Relaxed point defects in Na2Mo3Se4 (P-1)

Each is one defect in a periodic cell, named by the atoms that it adds and removes. Nearby atoms may have rearranged, and its site needn't be the most stable one. Unless it was free, the lattice is the bulk crystal's, which may come from another functional.

One Se vacancy (Mo24Na16Se31), relaxed in r2SCAN:
71
Lattice="6.5188 6.9737 7.5271 -6.9102 -7.5887 7.032 14.681 0.5014 -14.2159" pbc="T T T"
Mo 10.811 -1.605 -10.16
Se 9.602 -2.702 -8.05
Na 12.294 0.748 -7.525
Na 14.86 2.595 -7.434
Na 8.697 -5.151 -6.92
Na 9.681 -0.34 -6.612
Se 12.34 3.095 -6.06
Se 8.948 1.865 -5.261
Mo 10.549 -3.194 -5.215
Se 15.986 1.905 -5.116
Se 11.947 -0.815 -4.989
Mo 17.264 4.151 -4.977
Se 18.655 6.478 -4.668
Se 8.414 -1.941 -4.32
Mo 5.64 -2.865 -4.013
Mo 11.18 1.982 -3.968
Se 15.122 5.325 -4.005
Mo 12.386 4.313 -3.698
Mo 9.334 -4.123 -3.224
Mo 3.435 -1.717 -3.108
Mo 10.634 -1.847 -2.942
Mo 16.016 3.1 -2.903
Se 6.614 -4.963 -2.825
Se 13.371 2.166 -2.538
Se 3.15 -6.201 -2.082
Mo 4.435 -3.839 -1.888
Se 9.896 0.891 -1.915
Se 5.672 -1.54 -1.838
Mo 11.171 3.247 -1.63
Se 2.315 -2.664 -0.941
Se 9.454 -2.777 -0.783
Na 0.839 -5.029 -0.568
Na 12.281 0.492 -0.475
Na 7.361 1.822 -0.391
Na 3.983 -0.035 -0.148
Na -0.196 -2.116 0.37
Na 6.774 -2.045 0.629
Na 9.614 -0.482 0.734
Na 13.589 4.941 0.784
Se 4.852 2.624 0.971
Se 12.106 2.677 1.238
Mo 3.24 -3.444 1.913
Se 8.643 1.648 2.089
Mo 9.904 3.892 2.135
Se 4.424 -1.093 2.276
Se 11.206 6.238 2.309
Se 1.055 -2.44 2.795
Mo -1.678 -3.264 3.107
Mo 3.641 1.777 3.11
Se 7.744 5.055 3.052
Mo 5.034 4.012 3.321
Mo 10.892 1.78 3.356
Na -0.022 -0.198 3.708
Mo 2.016 -4.54 3.991
Se -0.771 -5.452 4.186
Mo 3.224 -2.215 4.259
Mo 8.694 2.934 4.27
Se 5.952 1.866 4.513
Se -4.309 -6.565 4.848
Mo -2.907 -4.313 5.17
Se 2.392 0.736 5.191
Se -1.643 -2.029 5.347
Mo 3.778 3.06 5.418
Se 5.452 -2.057 5.524
Se 5.095 5.249 5.503
Se 2.054 -3.289 6.35
Na 4.702 0.21 6.74
Na -0.495 -2.725 7.671
Na 2.009 -0.865 7.772
Se 4.731 2.503 8.268
Mo 3.54 1.444 10.355
